Relaxed surfaces of ZnSc2O4 (Fd-3m)

Miller indices refer to the conventional cell with roughly a = 8.7 Å. A slab's termination, or an adsorbate's site, needn't be the most stable one. Unless it was free, the lattice is the bulk crystal's, which may come from another functional.

A (100) slab (48 O, 24 Sc and 12 Zn atoms), relaxed in r2SCAN+rVV10:
84
Lattice="8.7062 0 0 0 8.7062 0 0 0 27.9592" pbc="T T F"
Zn 1.088 7.618 8.3
O 8.559 0.147 8.533
O 2.032 2.23 8.517
O 0.145 4.299 8.517
O 2.324 6.383 8.533
O 6.476 6.674 8.516
O 4.407 8.562 8.516
Sc 6.393 0.008 8.629
Sc 8.698 2.313 8.631
Sc 2.184 4.217 8.631
Sc 4.489 6.522 8.629
O 6.705 2 8.68
O 4.177 4.529 8.68
Zn 3.29 1.113 9.516
Zn 7.593 5.416 9.516
O 6.587 0.071 10.671
O 8.635 2.119 10.674
Sc 6.504 2.199 10.672
Sc 4.378 4.33 10.672
O 2.248 4.411 10.674
O 4.296 6.458 10.671
O 0.11 6.637 10.746
O 2.066 8.599 10.746
Sc 8.669 0.035 10.78
O 4.418 2.244 10.796
O 6.465 4.285 10.796
Sc 2.214 6.495 10.78
Zn 1.088 3.265 11.837
Zn 5.441 7.618 11.835
O 6.451 2.252 12.821
O 4.431 4.278 12.821
O 2.108 6.602 12.821
O 0.069 8.634 12.821
Sc 2.186 0.013 12.875
Sc 4.356 2.183 12.883
Sc 6.527 4.347 12.883
Sc 8.697 6.517 12.875
O 4.267 0.075 12.966
O 2.245 2.097 12.983
O 8.638 4.433 12.983
O 6.616 6.454 12.966
Zn 7.586 1.088 13.98
Zn 3.297 5.441 13.98
O 2.245 0.079 14.976
O 4.267 2.101 14.993
O 6.616 4.428 14.993
O 8.638 6.45 14.976
O 0.069 2.249 15.138
Sc 2.186 2.164 15.084
O 2.108 4.281 15.138
Sc 8.697 4.366 15.084
Sc 6.527 6.536 15.076
O 4.431 6.605 15.138
O 6.451 8.631 15.138
Sc 4.356 8.7 15.076
Zn 5.441 3.265 16.125
Zn 1.088 7.618 16.122
Sc 8.669 2.142 17.179
O 2.066 2.284 17.213
O 0.11 4.246 17.213
Sc 2.214 4.388 17.179
O 6.465 6.597 17.164
O 4.418 8.638 17.164
O 8.635 0.057 17.285
O 6.587 2.105 17.288
O 4.296 4.424 17.288
O 2.248 6.472 17.285
Sc 4.378 6.553 17.287
Sc 6.504 8.683 17.287
Zn 3.29 1.063 18.444
Zn 7.593 5.466 18.444
O 6.705 0.176 19.279
Sc 6.393 2.169 19.331
Sc 4.489 4.361 19.331
O 4.177 6.354 19.279
Sc 2.184 6.666 19.328
Sc 8.698 8.57 19.328
O 8.559 2.03 19.427
O 4.407 2.321 19.443
O 6.476 4.209 19.443
O 2.324 4.5 19.427
O 0.145 6.583 19.443
O 2.032 8.652 19.443
Zn 1.088 3.265 19.659

A (210) slab (48 O, 24 Sc and 12 Zn atoms), relaxed in r2SCAN+rVV10 with the first 34 atoms held:
84
Lattice="8.7062 0 0 -4.3531 9.7338 0 0 0 26.7162" pbc="T T F"
O 2.101 1.075 11.344
O -0.076 5.806 11.276
O 6.605 0.872 11.411
Sc 0 0.973 11.377
Sc -2.177 5.84 11.377
O 4.429 5.874 11.479
Zn -1.088 9.247 11.864
O 0.076 2.886 12.249
O 2.252 7.889 12.317
Sc 2.177 2.92 12.351
O -2.252 7.685 12.385
Sc 4.353 7.787 12.351
O 4.277 2.954 12.453
Zn 1.088 6.327 12.838
O 4.277 9.7 13.222
Sc 6.53 0 13.324
Sc 4.353 4.867 13.324
O 6.454 4.969 13.29
O 4.429 0.034 13.426
O 2.252 4.765 13.358
Zn -1.088 3.407 13.811
O 4.429 6.78 14.196
O 6.454 1.845 14.331
Sc 4.353 1.947 14.298
O 2.252 2.049 14.264
Sc -2.177 6.814 14.298
O -0.076 6.848 14.399
Zn 1.088 0.487 14.784
O 4.277 3.86 15.169
O 2.101 8.862 15.237
Sc 2.177 3.894 15.271
O -2.101 8.659 15.305
Sc 0 8.76 15.271
O 0.076 3.927 15.373
O 2.457 2.667 7.41
O 6.24 3.111 7.446
Sc 4.217 3.316 7.647
Zn 7.175 1.729 8.335
O 2.393 0.003 8.502
O 6.315 0.043 8.5
Sc 6.514 4.847 8.497
O 4.468 5.042 8.453
O -0.191 4.956 8.649
Sc 4.348 0.222 8.757
Sc 2.03 1.965 9.14
O 4.249 2.079 9.366
Zn -2.908 8.412 9.398
O -0.02 1.975 9.503
O -2.022 6.741 9.455
Sc 0.139 6.702 9.519
O 2.094 6.881 9.512
Zn 3.227 5.365 9.928
O 0.099 8.716 10.297
Sc 2.254 8.703 10.262
O 2.063 3.761 10.397
Sc 0.015 3.889 10.386
O 6.579 3.994 10.36
O 4.31 8.799 10.511
Zn 5.447 2.448 10.967
Zn 3.306 7.351 15.776
O 4.461 0.908 16.146
Sc 6.62 0.993 16.171
O 2.219 5.749 16.301
O -2.085 5.971 16.26
O -0.014 1.053 16.374
Sc 0.033 5.846 16.362
Zn 5.415 4.437 16.74
O 6.591 2.854 17.179
O 2.141 3.023 17.208
O -0.174 7.808 17.18
Sc -2.361 7.861 17.171
O 4.363 7.917 17.324
Sc 0.009 3.013 17.386
Zn 3.113 1.458 17.742
O 6.616 0.16 18.089
Sc 2.547 4.825 18.074
O 0.41 4.859 18.083
Sc 0.001 0.072 18.166
O -2.347 9.601 18.174
Zn 0.429 9.237 18.253
O 4.398 4.483 18.366
Sc 6.225 2.04 18.942
O 4.442 1.173 19.137
O -0.446 1.912 19.064

A (111) slab (48 O, 24 Sc and 12 Zn atoms), relaxed in r2SCAN+rVV10:
84
Lattice="6.1562 0 0 0 10.6628 0 0 0 29.9795" pbc="T T F"
Sc 4.617 2.649 7.593
O 4.617 1.057 8.62
O 3.211 3.43 8.608
O 6.023 3.43 8.608
Zn 4.617 9.734 8.683
Zn 1.539 4.394 8.755
O 1.539 6.201 8.818
O 0.066 8.88 8.776
O 3.012 8.88 8.776
O 4.617 6.135 8.942
O 1.539 0.964 8.981
Sc 0.014 7.127 9.791
Sc 3.064 7.127 9.791
Sc 1.539 9.738 9.812
Sc 0.033 1.727 10.054
Sc 3.045 1.727 10.054
Sc 4.617 4.501 10.055
O 1.539 7.996 11.033
O 4.617 2.654 11.082
O 4.617 7.883 11.146
O 0.072 0.063 11.19
O 3.006 0.063 11.19
O 1.539 2.595 11.167
O 3.174 5.357 11.182
O 6.06 5.357 11.182
Zn 1.539 4.501 11.915
Zn 4.617 9.715 11.886
Sc 4.617 6.298 12.43
Sc 1.539 0.814 12.504
Zn 1.539 7.989 13.01
Zn 4.617 2.668 13.119
O 0.112 1.706 13.772
O 2.966 1.706 13.772
O 4.617 4.573 13.764
O 3.183 7.057 13.761
O 6.051 7.057 13.761
O 1.539 9.882 13.782
O 1.539 4.443 13.879
O 4.617 9.773 13.883
Sc 1.539 2.666 14.99
Sc 3.087 5.34 14.964
Sc 6.147 5.34 14.964
Sc 4.617 7.997 14.99
Sc 3.087 10.654 15.015
Sc 6.147 10.654 15.015
O 1.539 0.889 16.1
O 4.617 6.221 16.097
O 4.617 0.759 16.216
O 0.112 3.626 16.208
O 2.966 3.626 16.208
O 1.539 6.112 16.198
O 3.183 8.937 16.218
O 6.051 8.937 16.218
Zn 4.617 2.663 16.861
Zn 1.539 8.005 16.969
Sc 1.539 4.518 17.476
Sc 4.617 9.696 17.549
Zn 1.539 0.83 18.065
Zn 4.617 6.279 18.093
O 1.539 2.736 18.813
O 0.072 5.269 18.79
O 3.006 5.269 18.79
O 4.617 8.111 18.834
O 3.174 10.638 18.798
O 6.06 10.638 18.798
O 4.617 2.677 18.898
O 1.539 7.998 18.947
Sc 4.617 0.83 19.924
Sc 0.033 3.604 19.926
Sc 3.045 3.604 19.926
Sc 1.539 6.257 20.168
Sc 0.014 8.867 20.188
Sc 3.064 8.867 20.188
O 1.539 4.367 20.999
O 4.617 9.86 21.037
Zn 1.539 0.938 21.224
O 0.066 7.114 21.203
O 3.012 7.114 21.203
O 1.539 9.793 21.161
Zn 4.617 6.261 21.296
O 3.211 1.901 21.371
O 6.023 1.901 21.371
O 4.617 4.274 21.359
Sc 4.617 2.683 22.386

A (310) slab (64 O, 32 Sc and 16 Zn atoms), relaxed in r2SCAN+rVV10:
112
Lattice="8.7062 0 0 0 13.7657 0 0 0 26.0085" pbc="T T F"
O 6.183 5.281 7.494
O 2.51 5.703 7.485
Sc 4.504 6.007 7.845
O 0.012 0.677 8.122
Sc 2.093 7.548 8.228
O 4.235 7.998 8.246
Sc 1.838 0.829 8.331
O 3.976 0.804 8.296
O 0.151 7.713 8.371
Zn 1.55 4.473 8.566
O 2.045 9.538 8.919
O 6.598 9.786 8.899
Zn 3.945 9.946 8.867
O 2.229 2.736 8.968
Sc 4.427 2.664 8.962
O 6.378 2.711 9.008
Sc 8.63 9.653 8.972
Sc 6.65 4.645 9.276
Zn 7.6 1.31 9.483
O 4.416 4.777 9.475
O 0.003 4.858 9.638
O 4.475 11.636 9.614
O 8.621 11.565 9.577
Zn 5.692 8.254 9.676
Sc 6.649 11.669 9.654
Sc 4.269 13.677 10.059
O 2.16 0.09 10.217
O 6.608 6.687 10.239
Sc 8.666 6.871 10.232
O 2.101 6.951 10.183
O 6.37 13.625 10.255
O 4.264 1.952 10.853
O 0.025 8.894 10.878
Zn 1.039 12.368 10.934
Sc 2.202 2.057 11.048
Zn 3.285 5.472 10.977
Sc 2.11 8.934 10.982
O 4.241 9.047 10.98
O 0.104 2.093 11.095
O 6.614 4.186 11.549
Sc 8.676 4.098 11.619
O 6.432 11.136 11.619
O 2.099 4.036 11.702
O 2.212 10.889 11.709
Sc 4.307 11.053 11.703
Sc 6.488 6.101 12.239
O 8.608 6.132 12.217
O 4.364 13.049 12.169
Zn 5.416 2.785 12.289
Sc 6.455 13.159 12.274
O 4.41 6.242 12.399
Zn 7.586 9.656 12.358
O 8.582 13.142 12.409
O 2.226 8.32 12.946
Sc 8.699 1.382 13.019
O 2.082 1.489 13.036
O 6.435 8.147 12.973
Sc 4.346 8.254 12.989
O 6.579 1.316 13.063
O 0.056 3.394 13.609
O 4.229 10.259 13.599
Zn 1.063 6.851 13.72
Sc 2.102 10.243 13.734
Zn 3.233 13.746 13.651
Sc 2.135 3.535 13.769
O 4.254 3.504 13.792
O 0.011 10.353 13.839
O 6.452 5.6 14.306
Sc 8.66 12.349 14.306
O 6.565 12.513 14.299
Sc 4.323 5.538 14.389
O 2.079 12.265 14.389
O 2.261 5.45 14.46
O 4.457 7.543 14.913
O 8.594 0.589 15.029
Sc 6.463 0.702 15.027
Zn 7.638 4.163 15.032
Sc 6.555 7.579 14.961
O 4.379 0.742 15.13
Zn 5.392 11.034 15.075
O 8.617 7.684 15.156
O 6.454 2.685 15.825
Sc 4.313 2.765 15.776
O 2.255 2.949 15.769
O 6.513 9.546 15.792
O 2.017 9.777 15.753
Sc 8.622 9.724 15.95
Zn 1.338 1.382 16.332
O 4.356 4.778 16.37
Sc 2.296 11.733 16.355
O 0.122 11.766 16.394
O 4.268 11.836 16.432
O 0.063 4.859 16.533
Zn 3.247 8.325 16.525
Sc 2.297 4.991 16.733
O 2.025 6.925 17
O 6.582 6.9 17.041
Sc 0.073 6.972 17.047
Sc 4.277 13.749 17.037
O 6.398 0.098 17.089
Zn 8.298 13.456 17.142
O 2.245 13.616 17.11
Zn 5.904 5.163 17.443
O 4.505 1.923 17.637
Sc 6.191 8.807 17.678
O 8.329 8.832 17.713
O 8.588 1.638 17.762
Sc 6.446 2.088 17.78
O 4.365 8.959 17.886
Sc 0.151 3.629 18.163
O 6.863 3.933 18.524
O 1.83 4.355 18.514

A (100) slab (80 O, 40 Sc and 20 Zn atoms), relaxed in r2SCAN+rVV10 with the first 54 atoms held:
140
Lattice="8.7062 0 0 0 8.7062 0 0 0 36.6654" pbc="T T F"
O 2.252 0.076 14.992
O 4.277 2.101 14.992
O 6.605 4.429 14.992
O 8.63 6.454 14.992
Sc 4.353 0 15.068
Sc 2.177 2.177 15.068
O 0.076 2.252 15.144
O 2.101 4.277 15.144
Sc 0 4.353 15.068
Sc 6.53 6.53 15.068
O 4.429 6.605 15.144
O 6.454 8.63 15.144
Zn 5.441 3.265 16.156
Zn 1.088 7.618 16.156
Sc 6.53 0 17.244
Sc 0 2.177 17.244
O 2.101 2.252 17.169
O 0.076 4.277 17.169
Sc 2.177 4.353 17.244
Sc 4.353 6.53 17.244
O 6.454 6.605 17.169
O 4.429 8.63 17.169
O 8.63 0.076 17.32
O 6.605 2.101 17.32
O 4.277 4.429 17.32
O 2.252 6.454 17.32
Zn 3.265 1.088 18.333
Zn 7.618 5.441 18.333
O 6.605 0.076 19.345
O 8.63 2.101 19.345
O 2.252 4.429 19.345
O 4.277 6.454 19.345
Sc 0 0 19.421
Sc 6.53 2.177 19.421
Sc 4.353 4.353 19.421
Sc 2.177 6.53 19.421
O 4.429 2.252 19.497
O 6.454 4.277 19.497
O 0.076 6.605 19.497
O 2.101 8.63 19.497
Zn 1.088 3.265 20.509
Zn 5.441 7.618 20.509
O 6.454 2.252 21.522
O 4.429 4.277 21.522
O 2.101 6.605 21.522
O 0.076 8.63 21.522
Sc 2.177 0 21.598
Sc 4.353 2.177 21.598
Sc 6.53 4.353 21.598
Sc 0 6.53 21.598
O 4.277 0.076 21.673
O 2.252 2.101 21.673
O 8.63 4.429 21.673
O 6.605 6.454 21.673
Zn 1.088 7.618 8.303
O 8.559 0.147 8.536
O 2.032 2.23 8.519
O 0.145 4.3 8.519
O 2.323 6.383 8.536
O 6.476 6.674 8.519
O 4.407 8.561 8.519
Sc 6.394 0.008 8.632
Sc 8.698 2.313 8.632
Sc 2.185 4.217 8.632
Sc 4.489 6.522 8.632
O 6.706 2 8.68
O 4.177 4.529 8.68
Zn 3.289 1.112 9.52
Zn 7.594 5.417 9.52
O 6.587 0.072 10.674
O 8.634 2.119 10.674
Sc 6.505 2.201 10.672
Sc 4.378 4.329 10.672
O 2.249 4.411 10.674
O 4.296 6.458 10.674
Sc 8.67 0.036 10.785
O 4.42 2.243 10.796
O 6.463 4.286 10.796
Sc 2.213 6.494 10.785
O 0.109 6.639 10.753
O 2.067 8.597 10.753
Zn 1.088 3.265 11.832
Zn 5.441 7.618 11.832
O 6.454 2.252 12.821
O 4.428 4.278 12.821
O 2.107 6.599 12.827
O 0.07 8.636 12.827
Sc 2.185 0.009 12.883
Sc 4.359 2.183 12.884
Sc 6.524 4.347 12.884
Sc 8.698 6.521 12.883
O 4.268 0.072 12.97
O 2.248 2.092 12.97
O 8.634 4.438 12.97
O 6.614 6.458 12.97
Zn 7.601 1.105 13.991
Zn 3.282 5.424 13.991
Zn 7.601 1.071 22.675
Zn 3.282 5.458 22.675
O 2.248 0.085 23.696
O 4.268 2.105 23.695
O 6.614 4.425 23.695
O 8.634 6.445 23.696
O 0.07 2.246 23.838
Sc 2.185 2.168 23.782
O 2.107 4.283 23.838
Sc 8.698 4.362 23.782
Sc 6.524 6.536 23.781
O 4.428 6.605 23.844
O 6.454 8.631 23.844
Sc 4.359 8.7 23.781
Zn 5.441 3.265 24.833
Zn 1.088 7.618 24.834
Sc 8.67 2.141 25.881
O 2.067 2.286 25.912
O 0.109 4.244 25.912
Sc 2.213 4.389 25.881
O 6.463 6.597 25.869
O 4.42 8.639 25.869
O 8.634 0.058 25.992
O 6.587 2.105 25.991
O 4.296 4.425 25.991
O 2.249 6.472 25.992
Sc 4.378 6.554 25.993
Sc 6.505 8.682 25.993
Zn 3.289 1.064 27.146
Zn 7.594 5.465 27.146
O 6.706 0.176 27.985
Sc 6.394 2.169 28.034
Sc 4.489 4.361 28.034
O 4.177 6.353 27.985
Sc 2.185 6.666 28.034
Sc 8.698 8.57 28.034
O 8.559 2.03 28.129
O 4.407 2.321 28.146
O 6.476 4.208 28.146
O 2.323 4.5 28.129
O 0.145 6.583 28.146
O 2.032 8.653 28.146
Zn 1.088 3.265 28.363
